Relaxed structures: SrPt4Ge12

In SrPt4Ge12, one Ge atom in 24 was replaced by Al, Si or Ga. All runs used one cell of 34 atoms, in which the atoms and the lattice relaxed.

Al substituting for Ge in SrPt4Ge12 (Im-3), 1 in 24, relaxed in r2SCAN:
34
Lattice="-8.7194 0.0335 0 0.0333 -8.6581 0 0 0 8.6893" pbc="T T T"
Ge -5.656 -7.386 0
Al -3.074 -7.156 0
Ge -3.116 -1.35 0
Ge -5.628 -1.273 0
Sr -8.717 -0.001 0
Ge -8.684 -5.564 1.307
Ge -5.667 -4.308 1.252
Ge -3.054 -4.322 1.261
Ge 0.002 -3.08 1.306
Pt -6.508 -6.477 2.174
Pt -2.139 -6.481 2.192
Pt -6.534 -2.154 2.173
Pt -2.172 -2.147 2.173
Ge -4.325 -7.401 3.007
Ge -4.357 -1.245 3.042
Ge -1.266 -8.644 3.087
Ge -7.406 0.013 3.089
Ge -7.404 -5.636 4.345
Ge -1.178 -5.553 4.345
Sr -4.343 -4.327 4.345
Ge -7.452 -2.993 4.345
Ge -1.248 -2.975 4.345
Ge -1.266 -8.644 5.603
Ge -4.357 -1.245 5.647
Ge -7.406 0.013 5.601
Ge -4.325 -7.401 5.683
Pt -6.508 -6.477 6.516
Pt -2.139 -6.481 6.497
Pt -6.534 -2.154 6.516
Pt -2.172 -2.147 6.516
Ge -8.684 -5.564 7.382
Ge -5.667 -4.308 7.438
Ge -3.054 -4.322 7.428
Ge 0.002 -3.08 7.384

Al substituting for Ge in SrPt4Ge12 (Im-3), 1 in 24, relaxed in PBEsol:
34
Lattice="-8.6769 0.0217 0 0.0216 -8.6279 0 0 0 8.6484" pbc="T T T"
Ge -5.648 -7.361 0
Al -3.064 -7.164 0
Ge -5.611 -1.287 0
Ge -3.096 -1.325 0
Sr 0.001 -0.034 0
Ge -8.654 -5.562 1.305
Ge -5.644 -4.305 1.254
Ge -3.033 -4.306 1.262
Ge 0.002 -3.065 1.305
Pt -6.488 -6.464 2.165
Pt -2.141 -6.455 2.185
Pt -6.503 -2.157 2.163
Pt -2.162 -2.142 2.16
Ge -4.313 -7.375 2.99
Ge -4.337 -1.254 3.021
Ge -1.279 -8.615 3.064
Ge -7.365 0.002 3.067
Ge -7.375 -5.626 4.324
Ge -1.196 -5.541 4.324
Sr -4.328 -4.319 4.324
Ge -7.411 -2.992 4.324
Ge -1.252 -2.958 4.324
Ge -1.279 -8.615 5.584
Ge -4.337 -1.254 5.627
Ge -7.365 0.002 5.581
Ge -4.313 -7.375 5.659
Pt -6.488 -6.464 6.484
Pt -2.141 -6.455 6.463
Pt -6.503 -2.157 6.485
Pt -2.162 -2.142 6.488
Ge -8.654 -5.562 7.343
Ge 0.002 -3.065 7.344
Ge -5.644 -4.305 7.395
Ge -3.033 -4.306 7.387

Al substituting for Ge in SrPt4Ge12 (Im-3), 1 in 24, relaxed in HSE06 (doubtful: this method may have relaxed the cell to another structure than the given one):
34
Lattice="-8.7068 0.0129 0 0.0128 -8.6442 0 0 0 8.7195" pbc="T T T"
Ge -5.652 -7.42 0
Al -3.106 -6.913 0
Ge -3.154 -1.604 0
Ge -5.635 -1.319 0
Sr -0.022 -0.03 0
Ge -5.694 -4.334 1.245
Ge -8.679 -5.575 1.316
Ge -3.063 -4.295 1.274
Ge -8.701 -3.058 1.315
Pt -6.509 -6.498 2.173
Pt -2.143 -6.463 2.208
Pt -6.523 -2.178 2.18
Pt -2.16 -2.124 2.189
Ge -4.329 -7.406 2.994
Ge -1.291 -8.616 3.106
Ge -4.36 -1.251 3.057
Ge -7.385 -0.015 3.103
Ge -7.393 -5.695 4.36
Ge -1.177 -5.533 4.36
Sr -4.345 -4.332 4.36
Ge -7.449 -2.974 4.36
Ge -1.256 -2.944 4.36
Ge -1.291 -8.616 5.613
Ge -7.385 -0.015 5.616
Ge -4.329 -7.406 5.725
Ge -4.36 -1.251 5.662
Pt -6.509 -6.498 6.546
Pt -2.143 -6.463 6.512
Pt -6.523 -2.178 6.539
Pt -2.16 -2.124 6.531
Ge -8.679 -5.575 7.403
Ge -3.063 -4.295 7.445
Ge -8.701 -3.058 7.405
Ge -5.694 -4.334 7.474

Si substituting for Ge in SrPt4Ge12 (Im-3), 1 in 24, relaxed in r2SCAN:
34
Lattice="-8.6963 -0.0537 0 -0.0537 -8.6878 0 0 0 8.629" pbc="T T T"
Sr -8.725 -8.725 0
Ge -5.555 -7.414 0
Si -3.094 -7.34 0
Ge -5.609 -1.351 0
Ge -3.089 -1.194 0
Ge -0.04 -5.598 1.314
Ge -5.685 -4.396 1.252
Ge -3.071 -4.348 1.25
Ge -0.019 -3.091 1.31
Pt -2.227 -6.55 2.101
Pt -6.558 -6.567 2.156
Pt -6.542 -2.22 2.155
Pt -2.197 -2.182 2.153
Ge -4.379 -7.467 3.004
Ge -4.374 -1.288 3
Ge -7.447 -8.731 3.063
Ge -1.311 -0.016 3.055
Ge -7.501 -5.695 4.314
Ge -1.319 -5.699 4.314
Sr -4.386 -4.379 4.314
Ge -7.469 -3.08 4.314
Ge -1.287 -3.082 4.314
Ge -7.447 -8.731 5.566
Ge -4.379 -7.467 5.625
Ge -4.374 -1.288 5.629
Ge -1.311 -0.016 5.574
Pt -6.558 -6.567 6.473
Pt -2.227 -6.55 6.528
Pt -6.542 -2.22 6.474
Pt -2.197 -2.182 6.476
Ge -0.04 -5.598 7.315
Ge -0.019 -3.091 7.319
Ge -5.685 -4.396 7.377
Ge -3.071 -4.348 7.379

Si substituting for Ge in SrPt4Ge12 (Im-3), 1 in 24, relaxed in PBEsol:
34
Lattice="-8.6592 -0.0377 0 -0.0376 -8.6501 0 0 0 8.5908" pbc="T T T"
Sr -8.674 -8.67 0
Ge -5.525 -7.363 0
Si -3.063 -7.299 0
Ge -5.585 -1.334 0
Ge -3.062 -1.19 0
Ge -0.026 -5.579 1.312
Ge -5.657 -4.364 1.253
Ge -3.047 -4.327 1.251
Ge -0.016 -3.071 1.307
Pt -6.518 -6.527 2.146
Pt -2.204 -6.518 2.094
Pt -6.51 -2.198 2.146
Pt -2.184 -2.169 2.142
Ge -4.35 -7.421 2.986
Ge -4.35 -1.281 2.984
Ge -7.358 -0.032 3.043
Ge -1.309 -0.013 3.036
Ge -7.45 -5.664 4.295
Ge -1.309 -5.674 4.295
Sr -4.359 -4.354 4.295
Ge -7.429 -3.054 4.295
Ge -1.286 -3.059 4.295
Ge -7.358 -0.032 5.548
Ge -4.35 -7.421 5.605
Ge -4.35 -1.281 5.607
Ge -1.309 -0.013 5.555
Pt -6.518 -6.527 6.445
Pt -6.51 -2.198 6.445
Pt -2.184 -2.169 6.449
Pt -2.204 -6.518 6.497
Ge -0.026 -5.579 7.279
Ge -5.657 -4.364 7.338
Ge -3.047 -4.327 7.34
Ge -0.016 -3.071 7.283

Si substituting for Ge in SrPt4Ge12 (Im-3), 1 in 24, relaxed in HSE06:
34
Lattice="-8.6939 -0.168 0 -0.1679 -8.6773 0 0 0 8.6103" pbc="T T T"
Sr -8.847 -8.826 0
Ge -5.626 -7.491 0
Si -3.18 -7.327 0
Ge -5.632 -1.468 0
Ge -3.119 -1.196 0
Ge -3.118 -4.363 1.248
Ge -0.137 -5.59 1.329
Ge -5.751 -4.49 1.251
Ge -8.731 -3.26 1.323
Pt -2.31 -6.567 2.102
Pt -6.569 -2.305 2.148
Pt -2.227 -2.206 2.146
Pt -6.642 -6.65 2.153
Ge -4.449 -7.518 2.984
Ge -4.414 -1.342 2.975
Ge -1.319 -0.053 3.048
Ge -7.551 -8.802 3.057
Ge -7.588 -5.763 4.305
Ge -1.404 -5.753 4.305
Sr -4.437 -4.43 4.305
Ge -7.501 -3.132 4.305
Ge -1.312 -3.117 4.305
Ge -7.551 -8.802 5.554
Ge -4.449 -7.518 5.626
Ge -4.414 -1.342 5.636
Ge -1.319 -0.053 5.562
Pt -6.642 -6.65 6.457
Pt -2.31 -6.567 6.509
Pt -6.569 -2.305 6.462
Pt -2.227 -2.206 6.464
Ge -0.137 -5.59 7.281
Ge -8.731 -3.26 7.287
Ge -5.751 -4.49 7.359
Ge -3.118 -4.363 7.363

Ga substituting for Ge in SrPt4Ge12 (Im-3), 1 in 24, relaxed in r2SCAN:
34
Lattice="-8.7026 0.0097 0 0.0097 -8.6624 0 0 0 8.7021" pbc="T T T"
Ge -5.68 -7.408 0
Ga -3.101 -7.262 0
Ge -3.127 -1.445 0
Ge -5.628 -1.294 0
Sr -0.026 -0.028 0
Ge -8.687 -5.583 1.301
Ge -5.667 -4.327 1.253
Ge -3.048 -4.32 1.26
Ge -8.697 -3.067 1.308
Pt -6.512 -6.495 2.172
Pt -2.152 -6.476 2.206
Pt -6.521 -2.169 2.18
Pt -2.166 -2.145 2.182
Ge -4.335 -7.403 3.027
Ge -1.287 -8.644 3.097
Ge -4.352 -1.246 3.052
Ge -7.386 0.001 3.093
Ge -7.41 -5.656 4.351
Ge -1.211 -5.578 4.351
Sr -4.348 -4.328 4.351
Ge -7.439 -3.015 4.351
Ge -1.253 -2.988 4.351
Ge -1.287 -8.644 5.605
Ge -7.386 0.001 5.609
Ge -4.335 -7.403 5.675
Ge -4.352 -1.246 5.65
Pt -6.512 -6.495 6.53
Pt -2.152 -6.476 6.496
Pt -6.521 -2.169 6.522
Pt -2.166 -2.145 6.52
Ge -8.687 -5.583 7.401
Ge -5.667 -4.327 7.45
Ge -3.048 -4.32 7.443
Ge -8.697 -3.067 7.394

Ga substituting for Ge in SrPt4Ge12 (Im-3), 1 in 24, relaxed in PBEsol:
34
Lattice="-8.661 0.0158 0 0.0157 -8.6315 0 0 0 8.6604" pbc="T T T"
Ge -5.643 -7.362 0
Ga -3.067 -7.265 0
Ge -3.1 -1.398 0
Ge -5.605 -1.286 0
Sr -0.017 -0.026 0
Ge -8.644 -5.564 1.3
Ge -5.636 -4.305 1.254
Ge -3.021 -4.307 1.26
Ge 0.005 -3.062 1.306
Pt -6.479 -6.465 2.163
Pt -2.142 -6.451 2.196
Pt -6.489 -2.154 2.168
Pt -2.155 -2.14 2.169
Ge -4.312 -7.37 3.008
Ge -4.328 -1.249 3.031
Ge -1.283 -8.613 3.074
Ge -7.348 0.005 3.071
Ge -7.369 -5.631 4.33
Ge -1.213 -5.562 4.33
Sr -4.321 -4.312 4.33
Ge -7.393 -2.999 4.33
Ge -1.25 -2.971 4.33
Ge -1.283 -8.613 5.587
Ge -4.328 -1.249 5.629
Ge -7.348 0.005 5.589
Ge -4.312 -7.37 5.652
Pt -6.479 -6.465 6.497
Pt -2.142 -6.451 6.464
Pt -6.489 -2.154 6.492
Pt -2.155 -2.14 6.491
Ge -8.644 -5.564 7.36
Ge -5.636 -4.305 7.406
Ge -3.021 -4.307 7.4
Ge 0.005 -3.062 7.354

Ga substituting for Ge in SrPt4Ge12 (Im-3), 1 in 24, relaxed in HSE06 (doubtful: this method may have relaxed the cell to another structure than the given one):
34
Lattice="-8.6897 -0.0397 0 -0.0394 -8.6558 0 0 0 8.7242" pbc="T T T"
Ge -5.727 -7.473 0
Ga -3.158 -7.091 0
Ge -3.154 -1.628 0
Ge -5.635 -1.357 0
Sr -0.043 -0.035 0
Ge -5.704 -4.379 1.247
Ge -8.71 -5.63 1.31
Ge -3.061 -4.306 1.267
Ge -8.685 -3.116 1.32
Pt -6.537 -6.541 2.172
Pt -2.182 -6.47 2.221
Pt -6.515 -2.215 2.185
Pt -2.163 -2.132 2.191
Ge -4.359 -7.423 3.025
Ge -1.343 -8.635 3.113
Ge -4.362 -1.268 3.061
Ge -7.362 -0.046 3.104
Ge -7.417 -5.723 4.362
Ge -1.228 -5.578 4.362
Sr -4.366 -4.352 4.362
Ge -7.444 -3.021 4.362
Ge -1.271 -2.975 4.362
Ge -1.343 -8.635 5.611
Ge -7.362 -0.046 5.62
Ge -4.359 -7.423 5.699
Ge -4.362 -1.268 5.664
Pt -2.182 -6.47 6.503
Pt -6.515 -2.215 6.539
Pt -2.163 -2.132 6.533
Pt -6.537 -6.541 6.553
Ge -8.71 -5.63 7.414
Ge -8.685 -3.116 7.404
Ge -5.704 -4.379 7.478
Ge -3.061 -4.306 7.457
